Relaxed point defects in Li3Rh2Zn4 (P-3m1)

Each is one defect in a periodic cell, named by the atoms that it adds and removes. Nearby atoms may have rearranged, and its site needn't be the most stable one. Unless it was free, the lattice is the bulk crystal's, which may come from another functional.

One Li vacancy (Li26Rh18Zn36), relaxed in r2SCAN:
80
Lattice="6.3155 -3.6463 -7.8521 0 7.2925 -7.8521 6.3155 3.6463 7.8521" pbc="T T T"
Zn 6.316 3.646 -13.397
Li 6.316 1.216 -11.319
Li 4.211 4.861 -11.319
Li 8.42 4.861 -11.319
Zn 6.316 3.646 -10.391
Rh 6.316 -1.156 -9.545
Rh 4.208 2.43 -9.523
Rh 8.423 2.43 -9.523
Rh 2.156 6.048 -9.545
Rh 10.475 6.048 -9.545
Rh 6.316 6.08 -9.523
Zn 6.316 1.242 -8.743
Zn 4.234 4.848 -8.743
Zn 8.397 4.848 -8.743
Li 4.218 -0.013 -7.852
Li 2.098 3.659 -7.852
Li 6.316 3.646 -7.842
Zn 6.316 -1.325 -7.003
Zn 2.01 6.132 -7.003
Zn 10.621 6.132 -7.003
Zn 4.218 2.435 -6.946
Zn 8.413 2.435 -6.946
Zn 6.316 6.068 -6.946
Rh 6.316 1.179 -6.195
Rh 4.179 4.88 -6.195
Rh 8.452 4.88 -6.195
Zn 4.209 0.014 -5.289
Zn 8.422 0.014 -5.289
Zn 2.116 3.638 -5.289
Zn 6.316 3.646 -5.321
Zn 10.515 3.638 -5.289
Zn 4.223 7.287 -5.289
Zn 8.408 7.287 -5.289
Li 6.316 -1.251 -4.413
Li 4.211 2.431 -4.366
Li 8.42 2.431 -4.366
Li 2.074 6.095 -4.413
Li 6.316 6.076 -4.366
Li 10.557 6.095 -4.413
Li 6.316 1.216 -3.487
Li 4.211 4.861 -3.487
Li 8.42 4.861 -3.487
Li 2.074 1.197 -3.439
Li 10.557 1.197 -3.439
Li 6.316 8.544 -3.439
Zn 4.223 0.005 -2.563
Zn 8.408 0.005 -2.563
Zn 2.116 3.655 -2.563
Zn 10.515 3.655 -2.563
Zn 4.209 7.279 -2.563
Zn 8.422 7.279 -2.563
Zn 6.316 3.646 -2.532
Rh 4.179 2.413 -1.657
Rh 8.452 2.413 -1.657
Rh 6.316 6.113 -1.657
Zn 6.316 1.224 -0.906
Zn 4.218 4.857 -0.906
Zn 8.413 4.857 -0.906
Zn 2.01 1.161 -0.849
Zn 10.621 1.161 -0.849
Zn 6.316 8.618 -0.849
Li 4.195 0 0
Li 8.436 0 0
Li 2.098 3.633 0
Li 6.316 3.646 -0.01
Li 4.218 7.306 0
Zn 4.234 2.444 0.891
Zn 8.397 2.444 0.891
Zn 6.316 6.05 0.891
Rh 2.156 1.245 1.692
Rh 6.316 1.213 1.671
Rh 10.475 1.245 1.692
Rh 4.208 4.863 1.671
Rh 8.423 4.863 1.671
Rh 6.316 8.449 1.692
Zn 6.316 3.646 2.538
Li 4.211 2.431 3.467
Li 8.42 2.431 3.467
Li 6.316 6.077 3.467
Zn 6.316 3.646 5.545
